Relaxed structures: amorphous Pb49Te51 oxide

A learned potential made each cell by melting and quenching, and DFT then relaxed it at 0 K.

A cell of the glass, with its volume free (O59Pb19Te20), relaxed in r2SCAN+rVV10:
98
Lattice="12.0698 0 0 0 12.0698 0 0 0 12.0698" pbc="T T T"
Pb 4.045 1.241 0.016
O 6.933 8.769 0.03
O 6.363 11.637 0.005
O 2.388 8.615 0.379
O 5.214 3.532 0.604
O 3.486 11.044 0.711
Pb 7.446 1.581 1.102
Pb 3.089 4.788 1.144
O 9.698 0.836 1.169
Te 1.817 10.413 1.318
O 2.68 2.337 1.632
Te 0.872 1.792 1.73
Pb 5.971 10.108 1.795
Te 9.482 11.119 1.905
O 4.68 6.064 2.085
O 11.662 9.386 2.282
Te 11.367 7.52 2.391
O 7.69 11.6 2.378
O 1.243 0.117 2.473
O 1.063 6.943 2.59
O 8.622 9.055 2.762
Te 6.317 5.589 2.853
O 2.415 9.888 3.012
O 4.836 0.272 3.224
O 0.424 2.7 3.305
O 6.78 2.254 3.367
O 6.475 7.385 3.412
Pb 10.107 3.478 3.573
O 10.092 11.562 3.602
Te 5.021 2.03 3.893
Te 2.817 7.411 4.168
O 10.937 7.794 4.228
O 5.566 4.723 4.345
Te 7.963 8.395 4.402
O 8.458 5.055 4.465
Pb 11.614 9.989 4.591
Pb 3.849 10.779 4.566
O 2.541 5.641 4.686
O 6.697 9.752 4.663
O 11.349 4.667 4.918
Pb 8.056 11.926 5.001
Pb 1.216 3.655 5.286
O 9.438 2.209 5.372
O 1.592 8.303 5.379
O 4.173 7.601 5.609
O 9.301 9.785 5.62
O 5.452 1.498 5.702
O 2.885 0.445 5.893
Te 7.68 4.237 5.978
Pb 10.462 6.32 6.113
Pb 4.484 5.449 6.262
O 0.011 1.927 6.591
O 6.801 5.796 6.61
O 10.189 11.994 6.665
Te 10.265 1.764 7.03
Te 4.09 1.104 7.207
O 9.129 4.487 7.151
Pb 0.685 11.653 7.153
O 3.517 2.841 7.336
O 7.867 8.298 7.317
Pb 5.425 9.078 7.323
Te 1.639 8.098 7.453
O 0.046 9.013 7.479
Te 8.999 9.816 7.546
O 7.544 10.985 7.545
O 0.105 5.812 7.673
O 2.737 9.636 7.75
O 2.455 0.551 8.687
Pb 7.655 6.526 8.772
O 5.49 7.425 8.882
Te 11.675 4.549 8.968
O 11.641 0.485 9.169
Pb 7.574 2.549 9.279
Pb 3.384 4.72 9.288
O 6.032 0.937 9.768
Te 1.516 1.857 9.784
O 5.679 4.003 9.77
O 4.996 10.392 9.808
O 10.25 5.377 9.87
O 1.817 8.018 9.866
O 8.616 8.486 9.935
Pb 2.637 10.453 10.014
O 8.861 0.712 10.218
O 0.952 4.926 10.222
Te 6.653 11.297 10.224
O 3.086 2.755 10.404
Te 10.635 0.626 10.835
O 10.949 2.462 10.927
Pb 4.896 8.028 10.944
O 1.584 0.751 11.292
O 7.791 3.587 11.339
O 4.138 5.593 11.271
Te 6.049 4.738 11.471
Te 1.382 7.229 11.54
Te 8.763 8.305 11.777
Pb 9.847 4.579 11.914
O 11.728 7.759 11.926
O 8.502 6.478 12.004

A cell of the glass, with its volume free (O60Pb20Te20), relaxed in r2SCAN+rVV10:
100
Lattice="12.201 0 0 0 12.201 0 0 0 12.201" pbc="T T T"
O 0.25 2.352 0.317
O 12.117 5.071 0.302
Te 1.128 11.734 0.345
Pb 9.154 0.745 0.472
Pb 0.435 7.372 0.611
O 2.62 3.658 0.736
O 2.99 7.962 0.944
Pb 5.639 11.138 0.933
O 7.286 2.936 1.167
Pb 9.104 9.529 1.253
Pb 4.029 5.804 1.44
Te 0.742 3.888 1.482
O 7.76 11.387 1.557
Te 3.607 2.237 1.719
O 2.531 10.72 1.746
Te 8.623 4.664 2.04
O 7.088 5.714 2.057
O 1.686 5.607 2.225
O 4.906 9.321 2.319
O 10.869 11.083 2.287
Te 3.02 9.075 2.533
O 2.052 1.728 2.597
O 10.702 8.502 2.689
O 9.829 5.993 2.881
O 4.38 3.333 2.978
Pb 11.428 1.139 3.233
O 5.306 11.938 3.229
O 8.227 8.473 3.297
Pb 7.225 1.605 3.477
Te 11.856 9.979 3.516
O 8.428 3.65 3.589
Pb 6.369 7.158 3.79
O 0.573 7.388 4.084
Te 9.643 7.457 4.146
O 0.503 11.74 4.178
O 9.318 0.945 4.266
Te 1.37 5.781 4.359
Te 5.468 10.482 4.395
Pb 2.679 0.273 4.533
O 3.238 6.277 4.452
O 3.612 10.1 4.544
O 10.674 10.043 4.98
O 8.105 6.577 5.069
Pb 5.664 4.163 5.429
O 11.967 1.832 5.519
Pb 8.896 11.326 5.634
Pb 9.608 2.689 5.781
O 7.209 2.345 5.875
O 5.412 11.51 5.981
O 5.736 7.352 6.32
O 1.57 6.137 6.424
O 4.645 2.281 6.506
Te 3.362 6.851 6.563
O 1.94 0.577 6.736
Te 12.113 0.447 6.808
O 4.113 5.165 6.931
O 9.963 0.579 6.953
O 7.127 4.989 7.229
Te 6.1 1.364 7.343
Pb 2.425 2.629 7.523
Te 7.142 6.864 7.455
Pb 4.037 10.461 7.625
O 12.187 1.622 8.303
O 4.656 0.338 8.427
O 8.207 11.087 8.546
O 3.085 6.938 8.627
O 5.814 9.527 8.636
O 6.209 2.67 8.741
Pb 8.352 3.638 8.765
O 0.393 7.906 8.912
Pb 10.092 8.186 8.875
O 10.833 10.478 9.001
O 6.126 6.651 9.087
Te 1.207 6.245 9.214
Pb 0.937 10.287 9.349
Pb 4.615 5.013 9.399
Te 9.686 11.939 9.374
O 9.006 5.86 9.478
O 2.737 1.858 9.648
O 11.616 5.135 9.697
O 3.239 11.069 9.926
O 8.119 8.763 10.02
Te 6.881 10.178 10.03
Te 3.926 0.569 10.278
Te 0.03 2.23 10.519
O 10.394 2.354 10.669
O 0.196 0.3 10.83
O 7.395 4.169 10.822
Te 10.225 5.482 10.907
Pb 3.713 8.283 10.896
O 1.724 6.647 10.977
O 9.317 11.319 11.147
O 7.443 1.268 11.189
O 10.629 7.309 11.152
Pb 7.013 6.947 11.312
O 4.748 6.281 11.444
O 5.972 9.118 11.512
O 1.003 10.095 11.631
Te 6.477 2.779 11.669
O 2.712 0.437 12.042

A cell of the glass, with its volume free (O59Pb19Te20), relaxed in r2SCAN+rVV10:
98
Lattice="12.1976 0 0 0 12.1976 0 0 0 12.1976" pbc="T T T"
O 11.966 3.865 0.095
O 11.791 1.145 0.381
Pb 5.452 1.616 0.441
Pb 9.898 6.75 0.356
Te 3.105 11.155 0.481
O 2.584 8.29 0.712
O 7.412 3.452 0.796
O 3.835 3.123 0.858
O 7.586 6.298 0.965
O 6.853 11.362 1.39
O 1.507 11.011 1.466
O 3.86 0.212 1.745
Te 7.197 9.535 1.682
O 10.163 10.847 1.729
Pb 8.402 1.001 1.836
O 9.614 4.903 1.863
Pb 4.143 6.965 2.025
Te 7.74 4.754 2.086
Pb 11.533 3.252 2.309
O 5.488 9.111 2.274
O 2.609 5.025 2.419
O 10.254 7.724 2.429
Pb 0.911 8.773 2.499
O 6.21 1.544 2.621
Te 3.309 3.307 2.645
O 1.635 2.459 2.691
O 12.025 5.535 2.863
O 8.572 2.802 3.55
O 2.54 7.631 3.454
Pb 5.289 11.793 3.49
Te 10.369 10.926 3.581
Pb 1.643 0.193 3.694
O 11.467 0.244 3.699
Te 10.605 6.437 3.757
O 8.731 11.816 3.805
O 5.281 5.698 4.248
Pb 1.667 5.827 4.354
Pb 6.238 2.796 4.619
O 4.083 1.384 4.688
O 11.902 7.419 4.699
O 1.166 10.057 4.751
O 10.758 3.896 4.981
Te 9.589 2.429 5.163
Te 5.725 6.808 5.66
O 6.947 0.867 5.781
O 1.624 1.366 5.925
O 4.34 11.281 6.105
Te 7.559 11.331 6.08
O 8.348 3.366 6.217
Te 1.268 8.883 6.209
Te 3.446 1.513 6.464
O 3.683 3.385 6.512
O 4.063 6.988 6.491
O 6.612 5.653 6.867
O 9.212 11.658 6.872
Pb 11.528 12 6.887
Pb 9.445 5.225 7.027
O 11.893 9.493 7.045
O 10.961 2.16 7.165
Te 0.377 3.141 7.175
O 2.415 9.842 7.438
Pb 2.721 5.453 7.502
Te 4.582 10.067 7.472
O 6.614 10.913 7.705
O 11.639 4.691 8.086
Pb 6.188 3.807 8.189
O 1.175 2.278 8.585
O 1.001 7.044 8.686
O 8.455 4.3 8.83
Te 8.306 7.81 8.928
O 10.55 7.13 9.007
O 4.259 5.179 9.127
O 4.281 10.992 9.085
O 11.26 12.069 9.207
O 6.557 8.482 9.342
Pb 11.483 9.246 9.306
Pb 2.138 11.731 9.369
O 9.069 9.432 9.524
Te 9.641 0.909 9.609
Te 12.019 5.95 9.646
O 1.656 4.696 9.996
Pb 7.096 10.648 10.242
O 10.679 2.403 10.356
O 7.968 2.168 10.507
O 6.448 4.501 10.546
O 8.267 6.788 10.502
Te 8.263 4.006 10.731
Te 3.393 4.416 10.67
O 1.777 9.939 10.871
Te 2.221 8.065 11.076
O 9.347 12.04 11.12
Te 0.198 2.372 11.283
Pb 6.089 6.953 11.274
O 0.433 7.501 11.303
O 2.7 0.334 11.463
O 3.462 5.906 11.744
O 7.111 9.057 12.067
Pb 11.429 11.186 12.093

A cell of the glass, with its volume free (O59Pb19Te20), relaxed in r2SCAN+rVV10:
98
Lattice="12.1035 0 0 0 12.1035 0 0 0 12.1035" pbc="T T T"
O 4.112 10.63 0.015
O 1.602 11.858 0.031
O 3.418 1.811 0.141
O 9.874 5.33 0.116
Pb 10.804 9.469 0.128
O 6.762 0.022 0.186
O 8.527 9.345 0.293
Pb 11.947 4.613 0.433
O 1.618 7.712 0.589
Te 3.474 7.834 0.757
Pb 8.659 0.913 1.111
Te 1.967 1.307 1.195
O 8.147 3.471 1.228
O 10.888 11.496 1.174
O 11.239 2.648 1.326
O 3.823 6.057 1.326
O 6.099 9.177 1.612
Te 8.795 5.234 1.698
Te 6.087 3.305 1.823
Pb 5.349 11.472 1.956
Te 7.915 9.043 2.064
O 10.46 9.21 2.448
O 2.966 0.444 2.51
O 3.194 8.507 2.609
O 6.612 1.747 2.688
O 7.992 10.827 2.724
O 6.646 4.81 2.809
O 10.125 4.789 2.914
O 4.381 3.43 2.962
O 0.781 10.435 2.995
Te 11.071 10.967 2.984
Te 11.204 2.611 3.213
O 0.005 0.873 3.305
O 0.696 3.545 3.528
Te 1.51 8.108 3.53
Pb 4.488 5.857 3.625
O 2.161 6.432 4.082
Pb 2.09 11.712 4.427
O 4.372 10.878 4.503
Te 4.296 2.654 4.801
O 2.171 9.117 4.991
Te 8.003 2.229 5.187
Pb 8.239 10.909 5.161
O 5.995 3.285 5.266
O 3.485 4.257 5.257
Te 4.515 9.24 5.374
O 6.874 0.742 5.53
Pb 1.096 4.735 5.48
O 9.446 0.992 5.597
O 11.277 6.602 5.737
O 10.841 3.848 5.853
Te 9.816 5.4 5.98
O 6.336 9.595 6.018
O 9.104 8.322 6.17
Te 10.914 8.722 6.442
Pb 11.436 0.744 6.605
O 8.107 3.184 6.828
O 10.433 10.617 6.928
O 3.926 9.815 7.05
O 1.39 2.441 7.097
O 4.268 2.318 7.157
Pb 5.379 11.928 7.332
Pb 7.098 7.752 7.389
O 2.98 0.092 7.592
Pb 5.947 3.963 7.654
Pb 1.808 10.117 7.773
O 9.765 5.537 7.859
Te 2.717 1.849 8.24
O 11.149 8.252 8.232
O 2.254 7.74 8.274
O 10.503 1.207 8.686
Pb 8.934 10.947 8.705
Te 3.774 6.771 8.831
O 6.78 2.333 8.989
Te 0.356 4.364 9.042
O 5.139 8.03 9.012
Pb 8.963 3.09 9.088
O 8.082 8.817 9.067
O 0.915 0.351 9.339
O 2.225 4.416 9.253
O 7.539 5.598 9.411
Pb 9.672 7.014 9.625
O 6.059 11.822 9.66
O 2.438 10.016 10.034
O 12.045 5.833 10.142
O 10.674 11.012 10.224
Te 11.446 0.679 10.281
O 5.011 4.826 10.28
Pb 0.987 7.977 10.311
O 12.097 3.169 10.464
O 3.103 6.804 10.632
Te 6.448 1.235 10.719
O 8.366 1.385 10.832
Pb 6.372 9.268 10.885
Te 3.107 11.554 10.876
Te 6.686 5.311 11.044
Pb 3.144 4.468 11.524
O 6.427 7.027 11.661
